Relaxed point defects in SbBr3 (Pnma)

Each is one defect in a periodic cell, named by the atoms that it adds and removes. Nearby atoms may have rearranged, and its site needn't be the most stable one. Unless it was free, the lattice is the bulk crystal's, which may come from another functional.

One interstitial Br atom (Br37Sb12, charge +1), loosely relaxed in r2SCAN+rVV10:
49
Lattice="-8.1226 0 -6.6986 0 -9.77 -6.6986 -8.1226 -9.77 6.6986" pbc="T T T"
Br -10.773 -13.936 -9.175
Br -10.789 -10.315 -9.137
Br -8.738 -7.321 -8.911
Br -5.051 -7.384 -7.984
Br -6.75 -10.429 -7.706
Br -6.643 -4.309 -7.665
Sb -8.422 -12.189 -6.9
Sb -8.225 -2.449 -6.942
Br -3.01 -8.285 -6.561
Sb -8.152 -7.322 -6.442
Br -9.872 -15.33 -5.778
Br -3.516 -12.085 -5.731
Br -9.795 -9.131 -5.712
Br -9.72 -5.435 -5.743
Br -11.687 -12.208 -5.575
Br -0.925 -8.997 -5.469
Br -13.541 -18.845 -4.656
Br -7.712 -12.235 -4.465
Br -7.559 -2.384 -4.485
Br -13.624 -15.251 -4.352
Br -5.62 -5.524 -4.3
Br -5.792 -9.146 -4.172
Sb -11.993 -17.098 -3.661
Sb -12.083 -7.207 -3.687
Sb -4.07 -7.384 -3.432
Sb -4.267 -12.122 -3.315
Sb -4.239 -2.592 -3.22
Sb -12.309 -12.257 -3.107
Br -2.627 -0.714 -2.51
Br -2.569 -4.343 -2.43
Br -8.539 -17.035 -2.296
Br -10.71 -14.123 -2.336
Br -10.698 -10.459 -2.31
Br -8.792 -7.367 -2.29
Br -12.683 -7.319 -1.191
Br -14.713 -10.449 -1.087
Br -6.592 -14.007 -0.96
Br -4.774 -7.283 -0.999
Br -6.865 -4.296 -1
Br -6.703 -10.462 -0.948
Sb -7.514 -16.561 -0.036
Sb -8.344 -12.187 -0.041
Sb -8.112 -7.263 0.146
Br -9.357 -15.138 1.038
Br -11.689 -12.321 1.031
Br -9.65 -9.163 1.001
Br -5.542 -9.07 2.297
Br -5.649 -5.418 2.326
Br -7.545 -12.14 2.352

One interstitial Sb atom (Br36Sb13, charge +5), loosely relaxed in r2SCAN+rVV10:
49
Lattice="-8.1226 0 -6.6986 0 -9.77 -6.6986 -8.1226 -9.77 6.6986" pbc="T T T"
Br -10.769 -14.051 -9.15
Br -10.693 -10.407 -9.048
Br -8.499 -7.445 -9.038
Br -4.402 -7.426 -7.77
Br -6.619 -10.536 -7.64
Br -6.532 -4.386 -7.523
Sb -8.451 -12.113 -6.755
Sb -7.792 -7.41 -6.631
Sb -8.514 -3.04 -6.546
Br -9.719 -15.162 -5.863
Br -9.535 -5.461 -5.832
Br -3.428 -12.179 -5.683
Br -1.421 -9.165 -5.734
Br -9.609 -9.015 -5.75
Br -11.85 -12.117 -5.62
Br -13.427 -18.823 -4.551
Br -7.738 -12.106 -4.351
Br -5.554 -9.135 -4.34
Br -7.598 -2.51 -4.285
Br -13.653 -15.213 -4.245
Br -5.462 -5.49 -4.239
Sb -12.088 -7.138 -3.764
Sb -12.971 -12.745 -3.474
Sb -3.913 -7.391 -3.468
Sb -11.414 -16.562 -3.222
Sb -4.204 -12.159 -3.224
Sb -4.144 -2.638 -2.921
Br -10.733 -14.094 -2.45
Br -2.37 -4.372 -2.5
Br -8.685 -17.181 -2.394
Br -8.646 -7.276 -2.403
Br -2.585 -0.79 -2.285
Br -10.957 -10.492 -2.144
Br -14.498 -10.388 -0.979
Br -6.698 -10.369 -0.963
Br -4.69 -7.353 -1.01
Br -12.464 -7.274 -0.971
Br -6.518 -14.042 -0.887
Br -6.724 -4.314 -0.868
Sb -8.154 -12.253 -0.179
Sb -7.734 -6.73 -0.142
Sb -12.191 -9.775 0.003
Sb -8.093 -17.052 0.165
Br -9.73 -15.268 0.883
Br -11.918 -12.271 0.973
Br -9.888 -9.157 0.979
Br -5.533 -8.977 2.292
Br -7.569 -12.118 2.382
Br -5.731 -5.399 2.492

One interstitial Sb atom (Br36Sb13, charge +3), relaxed in r2SCAN+rVV10:
49
Lattice="-8.1226 0 -6.6986 0 -9.77 -6.6986 -8.1226 -9.77 6.6986" pbc="T T T"
Br -10.73 -14.01 -9.186
Br -10.688 -10.374 -9.065
Br -8.55 -7.373 -8.975
Br -6.628 -10.547 -7.698
Br -4.508 -7.389 -7.73
Br -6.479 -4.319 -7.548
Sb -8.359 -12.235 -6.848
Sb -8.305 -2.747 -6.682
Sb -7.885 -7.3 -6.541
Br -9.776 -15.218 -5.845
Br -9.513 -5.365 -5.799
Br -3.465 -12.158 -5.693
Br -11.738 -12.146 -5.665
Br -1.465 -9.155 -5.732
Br -9.611 -8.999 -5.699
Br -13.491 -18.721 -4.364
Br -7.691 -12.174 -4.416
Br -5.561 -9.167 -4.333
Br -7.501 -2.385 -4.336
Br -13.659 -15.149 -4.229
Br -5.516 -5.532 -4.208
Sb -12.084 -7.147 -3.733
Sb -12.653 -12.577 -3.376
Sb -3.925 -7.407 -3.449
Sb -11.714 -16.713 -3.316
Sb -4.2 -12.137 -3.246
Sb -4.159 -2.643 -2.961
Br -10.71 -14.15 -2.464
Br -8.744 -7.38 -2.36
Br -2.411 -4.382 -2.429
Br -8.689 -17.175 -2.338
Br -10.869 -10.59 -2.334
Br -2.593 -0.77 -2.318
Br -12.658 -7.182 -1.104
Br -14.754 -10.465 -1.039
Br -6.664 -10.384 -0.96
Br -4.665 -7.389 -1.003
Br -6.568 -14.035 -0.908
Br -6.742 -4.42 -0.894
Sb -8.189 -12.232 -0.152
Sb -12.18 -9.771 0.009
Sb -7.941 -7.006 -0.017
Sb -8.061 -17.082 0.153
Br -9.672 -15.274 0.915
Br -9.634 -9.081 1.039
Br -11.708 -12.366 1.11
Br -7.561 -12.133 2.338
Br -5.538 -9.012 2.326
Br -5.703 -5.401 2.433

One interstitial Sb atom (Br36Sb13, charge +4, atomic moments summing to 0.8 μB), loosely relaxed in r2SCAN+rVV10:
49
Lattice="-8.1226 0 -6.6986 0 -9.77 -6.6986 -8.1226 -9.77 6.6986" pbc="T T T"
Br -10.717 -14.019 -9.2
Br -10.687 -10.378 -9.065
Br -8.484 -7.432 -9.052
Br -4.412 -7.451 -7.771
Br -6.62 -10.527 -7.629
Br -6.407 -4.406 -7.501
Sb -8.455 -12.104 -6.748
Sb -7.788 -7.418 -6.637
Sb -8.342 -2.963 -6.624
Br -9.847 -15.138 -5.891
Br -9.606 -9.027 -5.767
Br -9.45 -5.437 -5.847
Br -3.389 -12.165 -5.722
Br -1.452 -9.161 -5.733
Br -11.835 -12.088 -5.625
Br -13.444 -18.728 -4.471
Br -7.748 -12.117 -4.337
Br -5.551 -9.161 -4.327
Br -7.545 -2.49 -4.306
Br -13.646 -15.168 -4.233
Br -5.523 -5.522 -4.193
Sb -12.095 -7.098 -3.745
Sb -12.824 -12.67 -3.396
Sb -3.942 -7.391 -3.412
Sb -11.548 -16.642 -3.302
Sb -4.173 -12.15 -3.279
Sb -4.16 -2.677 -2.95
Br -10.727 -14.144 -2.464
Br -2.393 -4.413 -2.478
Br -8.706 -17.226 -2.381
Br -8.702 -7.284 -2.389
Br -2.589 -0.819 -2.332
Br -10.933 -10.585 -2.226
Br -12.595 -7.217 -1.067
Br -14.637 -10.476 -0.967
Br -6.671 -10.38 -0.959
Br -4.728 -7.375 -0.97
Br -6.537 -14.034 -0.876
Br -6.804 -4.336 -0.854
Sb -8.16 -12.233 -0.146
Sb -7.905 -6.796 -0.072
Sb -12.186 -9.776 0.004
Sb -8.089 -17.075 0.148
Br -9.711 -15.276 0.881
Br -9.744 -9.076 0.969
Br -11.777 -12.332 1.068
Br -5.547 -8.952 2.338
Br -7.543 -12.084 2.383
Br -5.73 -5.35 2.484

One interstitial Sb atom (Br36Sb13, charge +2, atomic moments summing to 0.5 μB), loosely relaxed in r2SCAN+rVV10:
49
Lattice="-8.1226 0 -6.6986 0 -9.77 -6.6986 -8.1226 -9.77 6.6986" pbc="T T T"
Br -10.674 -13.995 -9.138
Br -10.669 -10.375 -9.102
Br -8.641 -7.379 -9.005
Br -4.516 -7.335 -7.789
Br -6.603 -10.299 -7.659
Br -6.659 -4.38 -7.583
Sb -8.237 -12.12 -6.846
Sb -8.435 -2.718 -6.761
Sb -7.979 -7.414 -6.556
Br -9.529 -15.157 -5.805
Br -1.574 -9.177 -5.782
Br -9.639 -5.556 -5.777
Br -3.536 -12.181 -5.664
Br -9.656 -9.171 -5.72
Br -11.714 -12.196 -5.629
Br -13.575 -18.721 -4.393
Br -7.594 -12.136 -4.393
Br -7.622 -2.449 -4.384
Br -5.57 -9.166 -4.282
Br -13.684 -15.128 -4.222
Br -5.567 -5.547 -4.239
Sb -11.953 -7.108 -3.581
Sb -3.919 -7.385 -3.483
Sb -11.776 -16.747 -3.414
Sb -12.569 -12.542 -3.306
Sb -4.194 -12.161 -3.206
Sb -4.295 -2.669 -3.068
Br -10.677 -14.173 -2.484
Br -8.707 -17.21 -2.381
Br -2.531 -4.375 -2.449
Br -2.705 -0.795 -2.409
Br -10.759 -10.604 -2.309
Br -8.595 -7.317 -2.284
Br -14.989 -10.57 -1.048
Br -4.567 -7.365 -1.023
Br -12.602 -7.132 -0.992
Br -6.617 -14.012 -0.9
Br -6.591 -10.366 -0.899
Br -6.534 -4.134 -0.936
Sb -8.185 -12.165 -0.106
Sb -12.176 -9.841 0.026
Sb -8.09 -17.163 0.107
Sb -7.75 -7.063 0.091
Br -9.643 -15.311 0.911
Br -9.65 -8.993 0.916
Br -11.796 -12.483 0.991
Br -7.56 -12.093 2.374
Br -5.415 -8.991 2.452
Br -5.591 -5.401 2.468
